Relaxed structures: Im-3m Nb(110) on Pbam PbZrO3(100)

12 cells of Nb(110) on 1 of PbZrO3(100), with [1-12] along [001]; the film is strained by +3.4% and +1.5% in the plane and −3.7% along its normal. The learned potential PET-MAD placed the film on the substrate, for up to three pairs of terminations. DFT then relaxed up to 6 Å on each side of the interface, with the rest of the substrate held and the rest of the film rigid, and the same atoms of each slab alone.

The interface (Nb60O84Pb28Zr28), relaxed in r2SCAN+rVV10:
200
Lattice="8.193 0 0 0 11.8044 0 0 0 46.08" pbc="T T F"
O 0.007 1.377 6.889
O 4.104 1.502 6.944
Zr 2.041 1.475 7.482
Zr 6.163 1.473 7.481
Pb 8.182 10.057 7.566
Pb 4.089 4.586 7.756
O 2.058 3.02 8.593
O 6.141 3.011 8.601
O 6.246 11.742 8.678
O 1.964 11.758 8.693
O 2.587 5.87 8.885
O 5.597 5.867 8.885
O 1.409 8.964 8.868
O 6.775 8.955 8.868
Pb 4.096 7.162 10.032
Pb 8.192 7.52 9.967
O 4.095 3.99 10.231
O 8.192 4.584 10.226
Zr 2.071 10.354 10.241
Zr 6.12 10.352 10.243
Zr 1.996 4.463 10.269
Zr 6.194 4.461 10.268
O 4.096 9.983 10.362
Pb 8.191 1.55 10.51
Pb 4.093 1.709 10.579
O 0 10.818 10.653
O 1.896 2.721 11.499
O 6.296 2.724 11.503
O 2.292 5.879 11.754
O 5.897 5.881 11.752
O 1.703 8.872 11.77
O 6.491 8.872 11.769
O 2.407 11.7 11.815
O 5.786 11.702 11.811
O 0 1.11 12.89
Pb 0 10.284 12.945
Pb 4.096 10.354 12.903
O 4.096 1.858 13.033
Zr 2.051 7.371 13.134
Zr 6.142 7.371 13.134
Zr 2.051 1.469 13.234
Zr 6.142 1.469 13.234
O 4.096 7.76 13.336
Pb 0 4.382 13.423
Pb 4.096 4.452 13.466
O 0 7.013 13.478
O 1.786 3.086 14.473
O 6.407 3.086 14.473
O 2.232 0 14.654
O 5.961 0 14.654
O 2.439 5.902 14.654
O 5.754 5.902 14.654
O 1.786 8.718 14.836
O 6.407 8.718 14.836
O 0 4.792 15.83
Pb 4.096 7.352 15.843
Pb 0 7.422 15.886
O 4.096 4.045 15.973
Zr 2.051 10.335 16.074
Zr 6.142 10.335 16.074
Zr 2.051 4.433 16.174
Zr 6.142 4.433 16.174
O 4.096 9.947 16.276
Pb 0 1.52 16.363
Pb 4.096 1.45 16.406
O 0 10.694 16.419
O 1.786 2.816 17.413
O 6.407 2.816 17.413
O 2.439 0 17.595
O 5.754 0 17.595
O 2.232 5.902 17.595
O 5.961 5.902 17.595
O 1.786 8.989 17.776
O 6.407 8.989 17.776
O 0 1.11 18.77
Pb 0 10.284 18.826
Pb 4.096 10.354 18.783
O 4.096 1.858 18.913
Zr 2.051 7.371 19.015
Zr 6.142 7.371 19.015
Zr 2.051 1.469 19.115
Zr 6.142 1.469 19.115
O 4.096 7.76 19.216
Pb 0 4.382 19.303
Pb 4.096 4.452 19.346
O 0 7.013 19.359
O 1.786 3.086 20.353
O 6.407 3.086 20.353
O 2.232 0 20.535
O 5.961 0 20.535
O 2.439 5.902 20.535
O 5.754 5.902 20.535
O 1.786 8.718 20.716
O 6.407 8.718 20.716
O 0 4.792 21.711
Pb 4.096 7.352 21.723
Pb 0 7.422 21.766
O 4.096 4.045 21.853
Zr 2.051 10.335 21.955
Zr 6.142 10.335 21.955
Zr 2.051 4.433 22.055
Zr 6.142 4.433 22.055
Pb 4.092 1.343 22.234
O 4.096 9.947 22.156
Pb 8.181 1.466 22.314
O 8.192 10.618 22.312
O 2.37 0.128 23.347
O 5.814 0.13 23.341
O 1.632 2.96 23.45
O 6.549 2.956 23.451
O 2.183 5.894 23.49
O 6.015 5.893 23.487
O 1.86 9.114 23.729
O 6.329 9.115 23.739
O 4.1 7.713 24.52
O 8.185 0.951 24.591
Pb 4.1 10.027 24.611
Pb 0.009 10.237 24.64
O 4.09 1.861 24.787
Zr 6.152 7.341 24.923
Zr 2.036 7.353 24.929
Zr 6.1 1.437 24.978
Zr 2.072 1.459 24.966
Pb 8.173 4.248 25.099
Pb 4.084 4.633 25.137
O 8.191 7.402 25.133
O 1.399 2.862 26.313
O 6.75 2.865 26.305
O 5.513 5.961 26.342
O 2.675 5.985 26.353
O 2.162 11.793 26.408
O 6.02 11.759 26.412
O 2.541 8.735 26.604
O 5.663 8.678 26.671
Zr 6.349 10.242 27.564
Zr 2.082 10.308 27.622
Pb 4.1 7.016 27.67
Pb 8.163 2.05 27.796
O 0.094 9.937 28.025
O 3.775 10.416 28.958
Nb 0.095 9.771 30.112
Nb 2.821 0.052 30.348
Nb 0.152 0.873 30.324
Nb 5.547 2.005 30.318
Nb 2.837 2.916 30.271
Nb 5.665 4.812 30.268
Nb 2.902 5.807 30.348
Nb 0.208 6.904 30.289
Nb 5.752 7.747 30.344
Nb 2.95 8.872 30.322
Nb 0.171 3.986 30.395
Nb 5.477 10.742 30.361
Nb 4.224 0.973 32.507
Nb 1.495 1.941 32.52
Nb 6.96 2.9 32.495
Nb 4.242 3.9 32.48
Nb 1.518 4.894 32.54
Nb 6.983 5.851 32.505
Nb 4.253 6.83 32.466
Nb 1.508 7.844 32.489
Nb 6.979 8.802 32.523
Nb 4.229 9.784 32.519
Nb 1.49 10.791 32.51
Nb 6.973 11.747 32.526
Nb 0.134 0.941 34.734
Nb 5.596 1.925 34.734
Nb 2.865 2.909 34.734
Nb 0.134 3.893 34.734
Nb 5.596 4.876 34.734
Nb 2.865 5.86 34.734
Nb 0.134 6.844 34.734
Nb 5.596 7.827 34.734
Nb 2.865 8.811 34.734
Nb 0.134 9.795 34.734
Nb 5.596 10.778 34.734
Nb 2.865 11.762 34.734
Nb 4.228 0.941 37.01
Nb 1.497 1.924 37.01
Nb 6.959 2.908 37.01
Nb 4.228 3.892 37.01
Nb 1.497 4.875 37.01
Nb 6.959 5.859 37.01
Nb 4.228 6.843 37.01
Nb 1.497 7.826 37.01
Nb 6.959 8.81 37.01
Nb 4.228 9.794 37.01
Nb 1.497 10.777 37.01
Nb 6.959 11.761 37.01
Nb 0.13 0.935 39.16
Nb 5.592 1.919 39.16
Nb 2.861 2.903 39.16
Nb 0.13 3.886 39.16
Nb 5.592 4.87 39.16
Nb 2.861 5.854 39.16
Nb 0.13 6.837 39.16
Nb 5.592 7.821 39.16
Nb 2.861 8.805 39.16
Nb 0.13 9.789 39.16
Nb 5.592 10.772 39.16
Nb 2.861 11.756 39.16

The strained slab of Im-3m Nb(110) alone (Nb60), relaxed in r2SCAN+rVV10:
60
Lattice="8.193 0 0 0 11.8044 0 0 0 22.4" pbc="T T F"
Nb 0.126 0.919 6.82
Nb 5.585 1.905 6.82
Nb 2.857 2.885 6.82
Nb 0.124 3.871 6.821
Nb 5.585 4.856 6.82
Nb 2.856 5.839 6.82
Nb 0.122 6.824 6.82
Nb 5.586 7.805 6.82
Nb 2.855 8.79 6.821
Nb 0.124 9.774 6.82
Nb 5.587 10.757 6.821
Nb 2.856 11.742 6.819
Nb 4.225 0.922 8.964
Nb 1.494 1.905 8.964
Nb 6.956 2.889 8.963
Nb 4.225 3.873 8.964
Nb 1.494 4.857 8.963
Nb 6.956 5.84 8.964
Nb 4.225 6.824 8.964
Nb 1.494 7.807 8.963
Nb 6.956 8.791 8.964
Nb 4.225 9.775 8.964
Nb 1.494 10.759 8.964
Nb 6.956 11.743 8.964
Nb 0.132 0.924 11.202
Nb 5.594 1.908 11.202
Nb 2.863 2.892 11.202
Nb 0.132 3.875 11.202
Nb 5.594 4.859 11.202
Nb 2.863 5.843 11.202
Nb 0.132 6.826 11.202
Nb 5.594 7.81 11.202
Nb 2.863 8.794 11.202
Nb 0.132 9.777 11.202
Nb 5.594 10.761 11.202
Nb 2.863 11.745 11.202
Nb 4.226 0.923 13.479
Nb 1.495 1.907 13.479
Nb 6.957 2.891 13.479
Nb 4.226 3.874 13.479
Nb 1.495 4.858 13.479
Nb 6.957 5.842 13.479
Nb 4.226 6.826 13.479
Nb 1.495 7.809 13.479
Nb 6.957 8.793 13.479
Nb 4.226 9.777 13.479
Nb 1.495 10.76 13.479
Nb 6.957 11.744 13.479
Nb 0.128 0.918 15.628
Nb 5.59 1.902 15.628
Nb 2.859 2.885 15.628
Nb 0.128 3.869 15.628
Nb 5.59 4.853 15.628
Nb 2.859 5.837 15.628
Nb 0.128 6.82 15.628
Nb 5.59 7.804 15.628
Nb 2.859 8.788 15.628
Nb 0.128 9.771 15.628
Nb 5.59 10.755 15.628
Nb 2.859 11.739 15.628

The interface (Nb60O84Pb28Zr28), relaxed in r2SCAN+rVV10:
200
Lattice="8.193 0 0 0 11.8044 0 0 0 46.08" pbc="T T F"
O 0.011 1.425 6.919
O 4.096 1.377 6.983
Zr 2.069 1.296 7.534
Zr 6.126 1.264 7.522
Pb 8.155 4.048 7.677
Pb 4.178 4.566 7.737
Pb 8.129 7.485 8.383
O 6.296 2.93 8.501
O 1.898 2.95 8.546
O 2.515 5.718 8.72
O 5.842 5.673 8.699
O 2.061 11.709 8.81
O 6.102 11.785 8.897
O 6.601 8.797 9.003
O 1.728 8.575 9.228
O 0.02 4.567 9.897
Pb 3.655 7.378 9.87
O 4.118 3.993 10.117
Zr 2.071 4.438 10.343
Zr 6.157 10.19 10.283
Zr 1.995 10.26 10.304
Zr 6.132 4.52 10.37
O 4.073 9.98 10.457
Pb 8.167 1.464 10.618
Pb 4.146 1.39 10.66
O 8.188 10.736 10.729
O 6.383 2.796 11.564
O 1.809 2.853 11.615
O 2.296 5.982 11.657
O 2.432 0.032 11.773
O 5.747 0.02 11.789
O 5.976 5.851 11.83
O 6.354 9.026 12.031
O 1.865 9.049 12.065
O 0 1.11 12.956
Pb 0 10.284 13.012
Pb 4.096 10.354 12.969
O 4.096 1.858 13.099
Zr 2.051 7.371 13.201
Zr 6.142 7.371 13.201
Zr 2.051 1.469 13.3
Zr 6.142 1.469 13.3
O 4.096 7.76 13.402
Pb 0 4.382 13.489
Pb 4.096 4.452 13.532
O 0 7.013 13.545
O 1.786 3.086 14.539
O 6.407 3.086 14.539
O 2.232 0 14.721
O 5.961 0 14.721
O 2.439 5.902 14.721
O 5.754 5.902 14.721
O 1.786 8.718 14.902
O 6.407 8.718 14.902
O 0 4.792 15.896
Pb 4.096 7.352 15.909
O 4.096 4.045 16.039
Pb 0 7.422 15.952
Zr 2.051 10.335 16.141
Zr 6.142 10.335 16.141
Zr 2.051 4.433 16.241
Zr 6.142 4.433 16.241
O 4.096 9.947 16.342
Pb 0 1.52 16.43
Pb 4.096 1.45 16.472
O 0 10.694 16.485
O 1.786 2.816 17.479
O 6.407 2.816 17.479
O 2.439 0 17.661
O 5.754 0 17.661
O 2.232 5.902 17.661
O 5.961 5.902 17.661
O 1.786 8.989 17.843
O 6.407 8.989 17.843
O 0 1.11 18.837
Pb 4.096 10.354 18.849
Pb 0 10.284 18.892
O 4.096 1.858 18.979
Zr 2.051 7.371 19.081
Zr 6.142 7.371 19.081
Zr 2.051 1.469 19.181
Zr 6.142 1.469 19.181
O 4.096 7.76 19.283
Pb 0 4.382 19.37
Pb 4.096 4.452 19.413
O 0 7.013 19.425
O 1.786 3.086 20.419
O 6.407 3.086 20.419
O 2.232 0 20.601
O 5.961 0 20.601
O 2.439 5.902 20.601
O 5.754 5.902 20.601
O 1.786 8.718 20.783
O 6.407 8.718 20.783
O 0 4.792 21.777
Pb 0 7.422 21.832
Pb 4.096 7.352 21.79
O 4.096 4.045 21.92
Zr 2.051 10.335 22.021
Zr 6.142 10.335 22.021
Zr 2.051 4.433 22.121
Zr 6.142 4.433 22.121
O 4.096 9.947 22.223
Pb 0.022 1.519 22.31
Pb 4.121 1.463 22.376
O 8.189 10.706 22.355
O 6.392 2.752 23.267
O 1.719 2.862 23.393
O 2.16 5.931 23.526
O 2.427 11.78 23.541
O 5.763 11.749 23.578
O 5.946 5.771 23.696
O 6.502 8.931 23.678
O 1.707 9.003 23.724
O 8.186 1.125 24.711
Pb 8.187 10.276 24.667
Pb 4.068 10.419 24.673
O 4.105 1.885 24.757
Zr 2.139 7.379 24.909
O 4.098 7.806 24.854
Zr 6.122 7.381 24.997
Zr 6.165 1.514 25.071
Zr 2.064 1.569 25.122
Pb 0.118 4.24 25.297
Pb 4.447 4.384 25.447
O 0.013 7.1 25.433
O 6.35 3.235 26.065
O 1.653 3.032 26.324
O 2.363 0.018 26.461
O 5.813 0.138 26.562
O 5.573 6.111 26.588
O 6.235 8.882 26.591
O 2.433 6.223 26.676
O 1.782 8.858 26.678
Pb 0.416 6.975 27.641
Zr 1.937 10.466 27.731
Zr 6.308 10.454 27.66
Pb 4.101 6.983 27.872
O 8.179 10.808 28.415
O 3.603 10.217 29.038
Nb 8.185 0.501 30.151
Nb 2.649 2.603 30.287
Nb 0 3.49 30.293
Nb 5.459 4.546 30.306
Nb 2.747 5.424 30.334
Nb 5.573 7.481 30.323
Nb 2.779 8.536 30.287
Nb 8.183 9.502 30.274
Nb 5.456 1.583 30.362
Nb 0.04 6.568 30.414
Nb 5.289 10.402 30.415
Nb 2.69 11.587 30.481
Nb 1.299 1.616 32.522
Nb 6.81 2.555 32.487
Nb 4.076 3.545 32.494
Nb 1.34 4.532 32.506
Nb 6.791 5.486 32.517
Nb 4.08 6.482 32.476
Nb 1.377 7.502 32.524
Nb 6.839 8.457 32.539
Nb 4.069 9.456 32.542
Nb 1.315 10.452 32.536
Nb 6.819 11.435 32.519
Nb 4.079 0.652 32.557
Nb 8.158 0.592 34.748
Nb 5.427 1.576 34.748
Nb 2.696 2.559 34.748
Nb 8.158 3.543 34.748
Nb 5.427 4.527 34.748
Nb 2.696 5.511 34.748
Nb 8.158 6.494 34.748
Nb 5.427 7.478 34.748
Nb 2.696 8.462 34.748
Nb 8.158 9.445 34.748
Nb 5.427 10.429 34.748
Nb 2.696 11.413 34.748
Nb 4.059 0.591 37.025
Nb 1.328 1.575 37.025
Nb 6.79 2.558 37.025
Nb 4.059 3.542 37.025
Nb 1.328 4.526 37.025
Nb 6.79 5.51 37.025
Nb 4.059 6.493 37.025
Nb 1.328 7.477 37.025
Nb 6.79 8.461 37.025
Nb 4.059 9.444 37.025
Nb 1.328 10.428 37.025
Nb 6.79 11.412 37.025
Nb 8.153 0.586 39.174
Nb 5.422 1.569 39.174
Nb 2.691 2.553 39.174
Nb 8.153 3.537 39.174
Nb 5.422 4.521 39.174
Nb 2.691 5.504 39.174
Nb 8.153 6.488 39.174
Nb 5.422 7.472 39.174
Nb 2.691 8.455 39.174
Nb 8.153 9.439 39.174
Nb 5.422 10.423 39.174
Nb 2.691 11.407 39.174
